Relaxed crystal structures

AlWO3(OH)3 (P63), relaxed in r2SCAN+rVV10:
{"group": "P6_3", "cell": {"a": 5.168, "c": 9.588}, "sites": [["W", "2b", "2/3", "1/3", 0.0865], ["Al", "2b", "1/3", "2/3", 0.1177], ["O", "6c", 0.6, 0.9925, 0.0016], ["O", "6c", 0.3925, 1.0006, 0.2212], ["H", "6c", 0.3755, 1.0182, 0.3221]]}

GaWO3(OH)3 (P63), relaxed in r2SCAN+rVV10:
{"group": "P6_3", "cell": {"a": 5.285, "c": 9.65}, "sites": [["W", "2b", "2/3", "1/3", 0.0865], ["Ga", "2b", "1/3", "2/3", 0.1209], ["O", "6c", 0.5987, 0.0009, 0.0003], ["O", "6c", 0.3971, 0.0119, 0.2228], ["H", "6c", 0.3861, 0.0246, 0.324]]}

ScWO3(OH)3 (P63), relaxed in r2SCAN+rVV10:
{"group": "P6_3", "cell": {"a": 5.493, "c": 9.802}, "sites": [["W", "2b", "2/3", "1/3", 0.0865], ["Sc", "2b", "1/3", "2/3", 0.1172], ["O", "6c", 0.6024, 0.0169, -0.0015], ["O", "6c", 0.4089, 0.026, 0.223], ["H", "6c", 0.3952, 0.0443, 0.3215]]}

W(NH3)O3 (Pc), relaxed in r2SCAN+rVV10:
{"group": "Pc", "cell": {"a": 6.025, "b": 5.26, "c": 5.29, "beta": 115.93}, "sites": [["W", "2a", 0.951, 0.2381, 0.9945], ["O", "2a", 0.6326, 0.197, 0.8048], ["O", "2a", 0.9631, 0.4631, 0.2624], ["O", "2a", 0.0311, 0.9558, 0.2205], ["N", "2a", 0.3715, 0.3028, 0.1798], ["H", "2a", 0.4206, 0.49, 0.1995], ["H", "2a", 0.461, 0.2241, 0.3751], ["H", "2a", 0.4444, 0.2203, 0.0585]]}

W(NH3)O3 (P1), relaxed in r2SCAN+rVV10:
{"group": "P1", "cell": {"a": 6.014, "b": 5.265, "c": 5.294, "alpha": 88.78, "beta": 115.75, "gamma": 91.2}, "sites": [["W", "1a", 0.951, 0.256, 0.987], ["W", "1a", 0.9581, 0.7758, 0.4833], ["O", "1a", 0.6355, 0.1877, 0.8093], ["O", "1a", 0.637, 0.7943, 0.3067], ["O", "1a", 0.9622, 0.4576, 0.2631], ["O", "1a", 0.971, 0.5299, 0.762], ["O", "1a", 0.0377, 0.9541, 0.2198], ["O", "1a", 0.0316, 0.0377, 0.721], ["N", "1a", 0.3764, 0.2934, 0.1848], ["N", "1a", 0.374, 0.6884, 0.6796], ["H", "1a", 0.439, 0.4773, 0.207], ["H", "1a", 0.41, 0.4988, 0.7011], ["H", "1a", 0.4564, 0.2109, 0.3795], ["H", "1a", 0.4643, 0.7651, 0.8742], ["H", "1a", 0.4476, 0.205, 0.0672], ["H", "1a", 0.456, 0.7634, 0.5614]]}

WONH (P3m1), relaxed in r2SCAN+rVV10:
{"group": "P3m1", "cell": {"a": 2.86, "c": 5.347}, "sites": [["W", "1b", "1/3", "2/3", 0], ["O", "1a", 0, 0, 0.7705], ["N", "1a", 0, 0, 0.2293], ["H", "1a", 0, 0, 0.4206]]}

WReON3H2 (Pm), relaxed in r2SCAN+rVV10:
{"group": "Pm", "cell": {"a": 4.937, "b": 2.839, "c": 5.25, "beta": 90.8}, "sites": [["W", "1a", 0, 0, 0], ["Re", "1b", 0.4905, 0.5, 0.0068], ["N", "1a", 0.3266, 0, 0.7742], ["O", "1b", 0.8222, 0.5, 0.7699], ["N", "1a", 0.3287, 0, 0.2403], ["N", "1b", 0.8347, 0.5, 0.2326], ["H", "1a", 0.3348, 0, 0.441], ["H", "1b", 0.8305, 0.5, 0.4279]]}

TiWN4H2 (Pm), relaxed in r2SCAN+rVV10:
{"group": "Pm", "cell": {"a": 5.253, "b": 3.034, "c": 4.989, "beta": 92.46}, "sites": [["W", "1a", 0, 0, 0], ["Ti", "1b", 0.5095, 0.5, 0.0459], ["N", "1a", 0.6709, 0, 0.8423], ["N", "1b", 0.1565, 0.5, 0.8309], ["N", "1a", 0.34, 0, 0.2542], ["N", "1b", 0.8527, 0.5, 0.2553], ["H", "1a", 0.3405, 0, 0.4584], ["H", "1b", 0.8899, 0.5, 0.4571]]}

W2Re3O2N8H5 (Cm), relaxed in r2SCAN+rVV10:
{"group": "Cm", "cell": {"a": 24.64, "b": 2.834, "c": 5.229, "beta": 90.77}, "sites": [["W", "2a", 0, 0, 0], ["W", "2a", 0.2004, 0, -0.0015], ["Re", "2a", 0.5982, 0, 0.0056], ["Re", "2a", 0.7992, 0, 0.0031], ["Re", "2a", 0.3978, 0, 0.0092], ["N", "2a", 0.0652, 0, 0.7723], ["O", "2a", 0.6645, 0, 0.767], ["N", "2a", 0.2658, 0, 0.77], ["N", "2a", 0.8654, 0, 0.7748], ["O", "2a", 0.464, 0, 0.7698], ["N", "2a", 0.0659, 0, 0.2403], ["N", "2a", 0.6672, 0, 0.232], ["N", "2a", 0.2662, 0, 0.2374], ["N", "2a", 0.8656, 0, 0.2424], ["N", "2a", 0.4669, 0, 0.234], ["H", "2a", 0.0671, 0, 0.4423], ["H", "2a", 0.6662, 0, 0.4281], ["H", "2a", 0.2676, 0, 0.4396], ["H", "2a", 0.8657, 0, 0.4453], ["H", "2a", 0.4659, 0, 0.4301]]}

ReN2H (P3m1), relaxed in r2SCAN+rVV10:
{"group": "P3m1", "cell": {"a": 2.818, "c": 5.149}, "sites": [["Re", "1b", "1/3", "2/3", 0], ["N", "1a", 0, 0, 0.763], ["N", "1a", 0, 0, 0.2375], ["H", "1a", 0, 0, 0.4463]]}

W2Re3O2N8H5 (P1), relaxed in r2SCAN+rVV10:
{"group": "P1", "cell": {"a": 4.931, "b": 7.513, "c": 5.228, "alpha": 89.71, "beta": 89.81, "gamma": 70.69}, "sites": [["W", "1a", 0, 0, 0], ["W", "1a", 0.2029, 0.595, -0.0015], ["Re", "1a", 0.4051, 0.1917, 0.0023], ["Re", "1a", 0.6119, 0.7949, 0.0046], ["Re", "1a", 0.8115, 0.3963, 0.0045], ["O", "1a", 0.2753, 0.7956, 0.7679], ["O", "1a", 0.4763, 0.3954, 0.7672], ["N", "1a", 0.6701, -0.004, 0.7713], ["N", "1a", 0.8733, 0.5958, 0.7719], ["N", "1a", 0.074, 0.1986, 0.7712], ["N", "1a", 0.2715, 0.7949, 0.2308], ["N", "1a", 0.472, 0.3935, 0.2302], ["N", "1a", 0.6702, -0.0046, 0.2393], ["N", "1a", 0.8774, 0.5945, 0.2396], ["N", "1a", 0.072, 0.1961, 0.2392], ["H", "1a", 0.2768, 0.7942, 0.4271], ["H", "1a", 0.4769, 0.3891, 0.4266], ["H", "1a", 0.6625, -0.0043, 0.4414], ["H", "1a", 0.8721, 0.5939, 0.4415], ["H", "1a", 0.0751, 0.1999, 0.4413]]}
